Relaxed structures: amorphous In59Zn21Si20 oxide

A learned potential made each cell by melting and quenching, and DFT then relaxed it at 0 K.

A cell of the glass, with its volume free (In24O60Si8Zn8), relaxed in r2SCAN+rVV10:
100
Lattice="10.8659 0 0 0 10.8659 0 0 0 10.8659" pbc="T T T"
O 8.434 6.249 0.075
O 9.402 8.874 0.133
Zn 4.245 6.618 0.245
Zn 1.77 4.62 0.318
In 4.938 9.983 0.305
O 1.66 2.614 0.415
O 6.095 0.808 0.602
O 3.077 0.145 0.731
O 9.715 0.724 0.752
O 3.85 8.354 0.917
In 1.931 9.163 0.857
Si 5.388 4.053 1.292
O 5.645 5.649 1.357
O 6.637 9.018 1.492
O 0.607 5.62 1.641
O 10.192 3.239 1.8
O 6.67 3.237 1.929
In 2.894 1.844 1.987
O 3.966 3.64 1.951
O 0.569 8.534 2.309
In 6.575 1.227 2.558
Si 10.626 4.607 2.575
In 10.277 1.288 2.732
O 3.371 6.334 2.97
Zn 5.336 6.625 3.046
O 8.67 8.446 3.022
Si 7.132 9.021 3.047
O 1.428 1.033 3.146
O 9.251 5.35 3.11
O 4.556 1.234 3.308
Si 10.207 8.835 3.365
O 8.414 1.92 3.59
In 7.684 4.006 3.569
Zn 3.804 4.672 3.83
O 7.096 10.492 3.757
In 1.925 7.39 3.867
O 6.029 8.171 3.909
O 10.311 10.346 3.941
O 0.528 4.303 3.986
O 5.85 4.955 3.977
O 10.734 7.801 4.548
O 2.853 9.146 4.513
O 3.151 3.042 4.684
Si 4.337 1.886 4.817
Zn 4.708 9.109 5.04
In 1.647 10.803 5.003
Zn 8.24 0.828 5.234
In 9.949 5.631 5.153
O 5.721 2.472 5.362
O 8.084 4.463 5.533
O 3.639 0.704 5.73
O 1.592 6.297 5.661
O 0.622 1.53 5.84
In 1.374 3.411 5.796
O 4.091 5.555 5.783
O 8.775 7.099 6.018
In 5.975 4.599 6.084
O 8.834 10.146 6.386
In 10.17 8.548 6.554
O 10.602 4.358 6.696
Si 2.83 5.989 6.656
O 5.397 9.465 6.807
O 8.612 1.818 6.866
O 6.346 6.641 6.897
O 0.846 9.913 6.977
Zn 8.771 3.635 7.211
Si 7.896 6.776 7.343
In 10.308 0.785 7.448
O 2.352 4.636 7.507
In 4.352 0.311 7.67
O 3.193 7.252 7.659
In 7.419 10.102 7.924
O 0.117 7.302 8.036
O 5.885 4.062 8.096
O 8.433 5.433 8.087
O 6.248 0.91 8.198
Zn 0.384 5.365 8.201
In 5.161 7.839 8.172
O 8.063 8.069 8.332
In 1.683 8.582 8.581
O 3.53 1.954 8.705
O 0.369 1.91 8.916
In 3.986 3.944 8.909
O 3.166 10.023 8.979
O 9.09 10.789 9.174
O 6.078 9.335 9.544
In 7.161 5.002 9.738
In 2.051 1.028 9.827
O 8.324 3.186 9.847
O 5.83 6.696 9.793
In 6.721 1.938 9.85
O 0.107 4.814 9.995
O 3.241 5.269 10.246
O 0.656 10.237 10.253
In 10.287 2.847 10.528
O 1.405 7.609 10.456
Si 9.89 10.357 10.533
O 5.527 3.596 10.582
In 7.451 8.041 10.605
In 10.433 6.751 10.835

A cell of the glass, with its volume free (In24O61Si8Zn9), relaxed in r2SCAN+rVV10:
102
Lattice="10.9264 0 0 0 10.9264 0 0 0 10.9264" pbc="T T T"
Zn 9.083 2.134 0.057
O 7.15 2.554 0.151
In 2.916 7.764 0.404
In 0.968 0.325 0.485
O 3.228 0.949 0.546
In 0.309 4.862 0.481
O 4.549 9.017 0.809
O 8.887 8.423 0.93
Zn 8.503 6.568 1.085
In 5.073 5.147 1.211
O 7.137 5.291 1.322
O 6.42 10.778 1.301
O 0.692 2.081 1.525
In 2.782 2.817 1.579
In 8.576 10.23 1.879
In 6.652 1.869 2.035
O 3.756 6.61 2.042
O 1.013 7.688 1.957
O 8.713 1.457 2.051
O 1.778 4.558 2.088
O 10.026 5.53 2.066
O 10.852 10.238 2.193
In 4.264 10.758 2.158
O 4.966 3.316 2.315
Zn 5.104 8.043 2.461
O 2.472 9.655 2.696
Si 0.945 9.118 2.793
O 3.178 1.417 3.152
In 10.422 1.921 3.172
Zn 7.13 5.287 3.225
In 2.036 6.184 3.275
O 6.311 7.076 3.49
Si 9.964 5.16 3.645
O 4.857 9.503 3.802
O 6.106 1.125 3.895
O 9.647 3.628 3.914
O 8.29 9.55 3.873
Zn 5.422 2.874 4.339
O 8.701 5.973 4.276
O 0.687 8.926 4.402
O 0.332 5.72 4.521
Zn 7.946 7.717 4.535
Si 2.843 1.547 4.74
O 6.124 4.639 4.671
O 3.158 7.031 4.727
O 1.231 1.898 4.822
In 2.942 9.162 4.895
O 9.855 0.986 4.953
In 6.449 10.234 4.998
O 3.67 2.857 5.271
In 5.135 6.728 5.302
In 9.863 9.812 5.405
O 3.083 0.193 5.534
Si 0.138 1.415 5.995
O 6.593 8.132 5.964
Zn 7.322 4.442 6.212
O 9.396 7.954 6.28
In 10.421 6.169 6.42
O 6.415 2.695 6.506
O 8.068 10.402 6.54
O 3.918 8.552 6.643
O 0.432 10.859 6.65
O 5.493 10.718 6.943
O 10.846 2.625 6.981
In 4.577 3.568 7.017
O 5.434 5.481 6.978
O 8.857 5.006 7.1
In 7.079 1.074 7.593
In 7.823 8.542 7.669
Si 4.505 9.639 7.661
O 1.149 7.917 7.821
O 0.611 5.357 8.026
O 3.15 6.044 8.231
O 3.05 3.037 8.252
In 1.201 9.968 8.384
O 3.296 10.429 8.446
Si 1.643 6.548 8.517
O 8.818 1.215 8.747
In 5.35 6.651 8.7
In 0.697 3.077 8.769
O 5.281 8.787 8.841
O 7.424 6.938 8.92
O 10.015 9.499 8.917
O 5.575 1.68 9.113
O 6.681 4.174 9.077
In 8.57 5.118 9.14
O 1.22 1.028 9.393
In 3.426 1.349 9.419
O 7.554 9.971 9.419
Si 9.017 10.699 9.459
Zn 3.298 4.653 9.645
Si 6.056 3 9.98
O 9.943 3.61 10.097
O 1.465 6.67 10.196
O 1.817 3.737 10.473
O 9.776 6.242 10.455
O 4.4 6.263 10.488
O 4.65 3.526 10.647
In 10.585 8.152 10.644
O 1.414 9.335 10.581
Zn 6.019 9.659 10.575
O 9.63 0.165 10.925

A cell of the glass, with its volume free (In24O61Si8Zn9), relaxed in r2SCAN+rVV10:
102
Lattice="10.9667 0 0 0 10.9667 0 0 0 10.9667" pbc="T T T"
In 10.836 3.859 0.145
O 1.341 5.366 0.226
In 0.824 10.547 0.207
Si 7.533 3.073 0.525
O 10.722 7.98 0.473
O 4.394 1.722 0.616
O 9.531 5.591 0.641
O 9.118 2.762 0.907
In 6.505 7.784 1.126
O 7.05 10.008 1.066
In 4.793 10.748 1.239
Si 9.936 6.929 1.433
O 2.5 10.888 1.487
In 2.632 2.254 1.573
O 3.515 4.293 1.554
O 2.762 7.246 1.787
O 10.82 0.421 1.921
O 6.785 3.099 1.97
O 8.66 7.849 1.965
In 9.031 10.224 1.963
O 4.797 8.802 2.15
O 0.76 3.419 2.179
Zn 5.367 4.422 2.22
In 1.652 5.51 2.33
O 6.228 6.138 2.35
In 9.812 2.422 2.827
O 10.79 6.634 2.784
Si 3.561 8.06 2.947
O 5.274 0.444 3.211
O 8.321 0.79 3.422
In 1.305 10.816 3.379
O 2.577 1.625 3.63
Zn 6.668 2.132 3.559
O 2.551 9.095 3.746
O 10.118 9.638 3.795
O 9.318 4.201 3.924
O 4.959 3.471 4.054
Zn 6.231 6.903 4.101
In 9.327 7.779 4.058
O 2.198 4.987 4.239
O 4.204 7.161 4.168
O 7.317 8.432 4.222
In 6.722 10.385 4.285
O 0.012 1.655 4.36
In 1.393 3.166 4.635
In 4.28 1.576 4.866
In 4.142 5.168 4.949
In 9.833 0.224 5.324
O 6.291 1.281 5.349
Si 9.652 4.796 5.363
O 9.849 6.449 5.522
O 6.159 5.652 5.62
O 0.92 10.478 5.637
Zn 2.359 9.008 5.66
O 0.03 4.131 6.048
O 8.054 10.298 5.966
O 2.793 2.524 6.216
O 3.647 10.479 6.308
O 8.482 4.501 6.47
O 9.162 1.776 6.59
Si 6.922 4.88 6.831
O 1.623 7.649 6.839
O 3.394 5.574 6.857
In 2.023 0.658 6.957
In 7.205 1.663 7.193
Zn 10.628 7.244 7.166
O 6.234 3.515 7.304
Si 7.965 9.685 7.46
Si 2.873 6.921 7.626
O 6.516 8.968 7.65
In 10.362 2.994 7.707
Zn 3.083 3.852 7.718
O 9.303 8.778 7.653
O 4.11 7.982 7.791
O 5.497 1.011 8.129
O 7.093 5.921 8.087
In 4.666 10.121 8.143
O 0.453 1.125 8.345
O 8.012 10.919 8.507
O 1.386 3.463 8.687
O 2.948 1.19 8.914
In 5.884 7.38 8.894
O 10.252 6.717 8.984
O 2.455 6.434 9.101
Si 1.564 1.952 9.271
O 4.136 3.97 9.315
O 9.627 3.807 9.388
In 5.052 2.214 9.705
In 8.479 5.535 9.7
In 9.448 8.556 9.773
O 1.694 9.07 10.011
Zn 0.934 7.055 10.128
O 7.605 7.567 10.224
O 4.791 9.769 10.21
Zn 7.683 0.039 10.401
O 7.028 1.835 10.53
O 7.07 4.407 10.722
In 3.472 5.324 10.684
O 4.801 7.004 10.658
Zn 3.385 8.466 10.691
O 1.153 1.928 10.839
O 9.598 10.347 10.782

A cell of the glass, with its volume free (In24O60Si8Zn8), relaxed in r2SCAN+rVV10:
100
Lattice="10.8641 0 0 0 10.8641 0 0 0 10.8641" pbc="T T T"
In 9.308 6.992 0.05
O 8.407 0.729 0.245
O 1.814 8.67 0.265
In 3.758 4.412 0.351
O 5.139 7.83 0.499
Si 6.592 8.621 0.517
O 0.145 0.699 0.895
O 5.689 1.316 1.064
O 7.609 7.51 1.061
O 10.787 6.087 1.274
O 3.742 10.43 1.34
In 2.135 1.175 1.484
O 5.448 5.212 1.474
In 7.61 2.119 1.647
O 6.427 9.818 1.612
In 9.436 10.281 1.637
O 3.272 2.924 1.756
O 8.346 4.003 1.87
In 1.304 7.513 1.931
Si 5.211 10.848 1.9
O 2.759 5.822 1.971
Zn 4.555 6.805 2.285
In 9.986 4.806 2.726
O 10.098 8.513 2.694
O 0.462 3.141 2.81
O 8.984 0.841 3.118
In 6.837 4.96 3.139
O 1.675 0.26 3.248
Zn 4.539 2.308 3.2
O 6.321 2.865 3.216
O 8.471 6.351 3.203
In 2.247 4.125 3.259
O 4.585 8.342 3.405
O 4.936 0.332 3.471
Si 8.929 7.82 3.678
O 1.925 8.164 3.849
O 7.746 8.95 3.781
In 0.061 1.381 3.999
In 3.212 9.979 4.153
O 3.115 2.649 4.414
O 5.32 5.951 4.378
O 10.499 5.142 4.747
Zn 8.562 10.548 4.801
Zn 0.391 8.712 4.933
O 2.188 5.258 5.028
In 6.074 8.289 4.951
Zn 6.662 2.614 5.097
O 7.713 4.296 5.079
In 3.453 6.909 5.115
O 9.569 7.754 5.165
O 10.525 10.463 5.306
O 7.671 1.183 5.785
Si 0.776 5.609 5.799
O 4.098 8.783 5.819
O 10.647 2.215 5.897
O 2.528 0.207 6.03
In 9.363 3.793 6.244
O 1.091 7.171 6.235
In 3.64 2.117 6.304
O 7.131 9.658 6.339
O 5.349 3.266 6.388
In 6.13 5.162 6.425
O 6.92 7.026 6.414
O 5.137 0.546 6.658
Si 6.734 0.305 6.804
Zn 8.448 7.994 6.828
In 0.589 0.56 7.035
O 4.164 6.017 7.025
O 0.285 4.755 7.105
In 3.709 9.936 7.501
O 7.971 4.143 7.796
O 2.228 2.172 7.88
O 9.655 8.934 7.877
In 0.611 7.844 8.166
O 1.597 9.697 8.248
O 7.213 0.637 8.332
Si 3.7 6.488 8.512
O 3.956 8.09 8.671
O 2.1 6.289 8.776
O 10.359 0.635 8.883
In 0.564 4.821 9.191
O 10.327 6.529 9.223
In 8.61 10.169 9.226
O 4.466 10.698 9.299
Si 2.664 2.331 9.432
Si 8.137 4.055 9.423
O 4.214 2.755 9.703
O 4.513 5.65 9.672
In 5.825 1.388 9.759
O 9.722 3.606 9.75
O 6.95 9.135 9.918
O 7.884 5.556 10.032
In 0.756 10.25 10.142
O 7.132 3.017 10.173
O 1.912 3.627 10.167
O 2.222 1.008 10.254
Zn 9.949 1.834 10.439
In 3.752 9.145 10.487
Zn 6.191 6.013 10.714
O 9.833 9.122 10.749

A cell of the glass, with its volume free (In24O61Si8Zn9), relaxed in r2SCAN+rVV10:
102
Lattice="10.9258 0 0 0 10.9258 0 0 0 10.9258" pbc="T T T"
In 1.125 6.224 0.048
O 4.553 3.938 0.349
In 9.051 4.062 0.3
O 10.596 0.175 0.421
O 1.992 1.812 0.407
In 9.588 8.056 0.405
O 5.915 6.347 0.682
Si 6.24 7.956 0.674
O 2.921 6.788 0.839
Si 1.137 3.115 0.859
O 10.134 5.967 0.869
Zn 4.637 10.424 1.035
O 10.51 2.91 1.316
In 6.538 1.794 1.392
O 2.757 10.064 1.38
In 4.234 5.412 1.768
O 1.901 3.89 2.094
O 8.232 0.806 2.237
O 6.295 8.402 2.238
In 10.213 1.04 2.345
O 8.38 4.394 2.318
O 9.149 8.745 2.312
Zn 2.567 8.075 2.444
O 5.602 0.236 2.57
Zn 10.249 5.616 2.764
O 0.574 7.476 2.791
O 6.179 3.101 2.972
In 7.408 10.046 3.083
O 0.21 10.182 3.117
In 2.17 0.125 3.187
Si 10.515 8.691 3.223
O 3.388 1.798 3.263
O 3.98 6.863 3.344
O 0.834 1.802 3.51
Si 2.667 3.259 3.459
Si 7.321 4.134 3.496
O 3.949 4.285 3.475
Zn 5.205 1.653 4.036
O 2.778 9.301 4.008
In 5.846 7.396 4.055
O 6.896 5.554 4.183
O 10.241 4.769 4.39
O 9.895 8.433 4.686
Zn 3.279 5.575 4.829
O 7.023 8.961 4.785
O 7.85 3.271 4.883
O 2.075 3.674 4.925
O 6.944 0.712 4.959
In 0.143 2.942 5.222
O 9.556 1.324 5.449
Si 8.011 1.754 5.63
O 4.711 2.029 5.913
In 8.97 5.168 5.943
In 2.743 8.617 5.917
O 4.876 8.061 5.952
O 2.275 6.631 6.137
In 5.835 10.092 6.091
Si 9.917 8.485 6.276
O 4.477 5.063 6.385
O 3.72 10.412 6.591
In 5.878 3.536 6.723
O 0.561 8.977 6.693
O 0.963 1.603 6.805
O 9.512 7.007 6.799
Zn 10.57 0.168 6.907
O 9.053 9.72 6.925
In 3.02 1.531 6.987
O 10.364 3.988 6.975
O 7.222 5.147 7.071
O 7.533 2.089 7.152
In 5.645 6.613 7.223
In 2.829 5.42 7.775
O 6.963 7.684 8.235
O 6.115 10.542 8.161
O 2.613 3.376 8.268
In 0.537 3.173 8.466
Zn 8.527 6.517 8.527
Zn 4.225 10.17 8.635
In 0.708 8.338 8.72
O 5.433 3.111 8.754
In 7.876 9.359 8.8
O 1.333 6.346 8.901
O 0.086 10.756 8.909
O 4.501 6.107 8.998
O 3.046 0.765 9.052
In 6.804 1.516 9.133
O 2.751 8.985 9.144
O 9.592 8.081 9.221
O 10.041 2.256 9.614
O 8.43 0.231 9.695
Si 9.994 0.661 9.912
O 8.088 5.268 9.857
In 6.068 4.776 10.05
In 3.747 2.441 10.095
Zn 3.729 7.561 10.1
O 1.073 4.137 10.509
In 1.72 10.532 10.556
O 5.311 0.989 10.749
O 7.383 2.856 10.767
O 0.71 8.424 10.893
O 7.591 8.481 10.883
O 5.039 8.804 10.874

A cell of the glass, with its volume free (In24O60Si8Zn8), relaxed in r2SCAN+rVV10:
100
Lattice="10.8118 0 0 0 10.8118 0 0 0 10.8118" pbc="T T T"
Si 8.223 0.281 0.144
O 3.67 3.215 0.076
O 2.572 10.589 0.237
In 0.641 0.409 0.326
O 1.059 2.512 0.496
O 6.487 5.514 0.576
O 6.988 10.356 0.835
In 5.573 3.629 0.979
In 4.627 10.457 0.98
O 9.528 0.34 1.117
Si 2.423 3.185 1.08
Zn 9.137 2.604 1.189
O 8.534 7.567 1.156
O 9.797 4.369 1.335
O 1.827 4.714 1.312
O 2.113 7.939 1.296
O 5.141 8.381 1.308
O 5.148 1.556 1.816
In 8.053 5.623 1.855
Zn 2.796 6.315 2.031
In 7.005 8.605 2.122
O 7.13 3.645 2.452
O 4.399 5.408 2.507
O 2.747 2.603 2.575
O 0.933 0.671 2.666
O 10.686 9.084 2.805
In 1.879 9.432 2.851
O 9.058 2.007 3.048
In 0.226 4.702 2.993
O 3.851 10.071 3.106
In 9.63 10.781 3.345
O 6.654 6.729 3.399
Si 1.666 1.844 3.545
O 1.282 6.395 3.511
Si 7.71 2.712 3.64
O 9.3 5.789 3.561
Zn 10.235 7.506 3.628
O 7.95 9.555 3.651
In 4.693 1.124 3.817
Si 5.207 6.058 3.77
O 0.597 2.971 4.058
O 6.827 1.491 4.202
O 4.171 7.138 4.5
O 2.52 1.124 4.705
O 8.201 3.599 4.905
O 5.435 4.831 4.852
Zn 2.485 6.215 4.961
O 1.824 9.05 5.022
In 3.926 9.121 5.244
O 5.628 10.239 5.317
O 10.13 0.502 5.366
O 2.886 4.328 5.447
O 9.469 7.708 5.45
In 8.335 5.666 5.48
In 7.489 8.763 5.471
O 4.805 2.346 5.592
In 9.958 2.666 5.722
Zn 1.247 0.096 5.803
Si 4.438 3.919 5.798
O 6.777 6.991 6.215
In 6.656 1.11 6.259
O 10.342 4.724 6.261
In 0.298 8.039 6.704
O 0.925 2.178 6.819
Zn 1.408 4.407 6.774
O 1.769 6.498 6.797
O 7.796 10.088 7.03
O 8.592 1.894 7.207
O 3.804 8.927 7.343
O 4.674 4.274 7.374
O 7.765 4.787 7.454
O 0.725 9.939 7.49
In 9.677 0.139 7.72
Zn 9.616 5.422 8.007
In 6.344 6.071 8.095
In 3.259 7.044 8.084
O 6.056 1.258 8.208
O 9.833 7.306 8.213
Si 1.306 2.164 8.395
O 2.789 1.432 8.537
O 1.509 3.769 8.749
In 6.514 9.831 8.718
In 4.505 2.653 8.792
In 7.802 3.016 8.811
In 2.899 10.1 8.942
O 0.176 1.245 9.157
O 4.677 6.319 9.26
O 7.036 7.815 9.303
O 9.496 4.106 9.372
O 2.178 8.122 9.458
O 8.561 10.259 9.565
O 6.056 3.575 9.725
O 4.813 10.114 9.736
In 9.131 7.998 10.036
In 0.335 4.526 10.46
O 8.025 1.859 10.619
O 0.291 6.598 10.614
O 0.111 9.156 10.626
Si 1.194 7.941 10.749
Zn 5.609 7.127 10.774
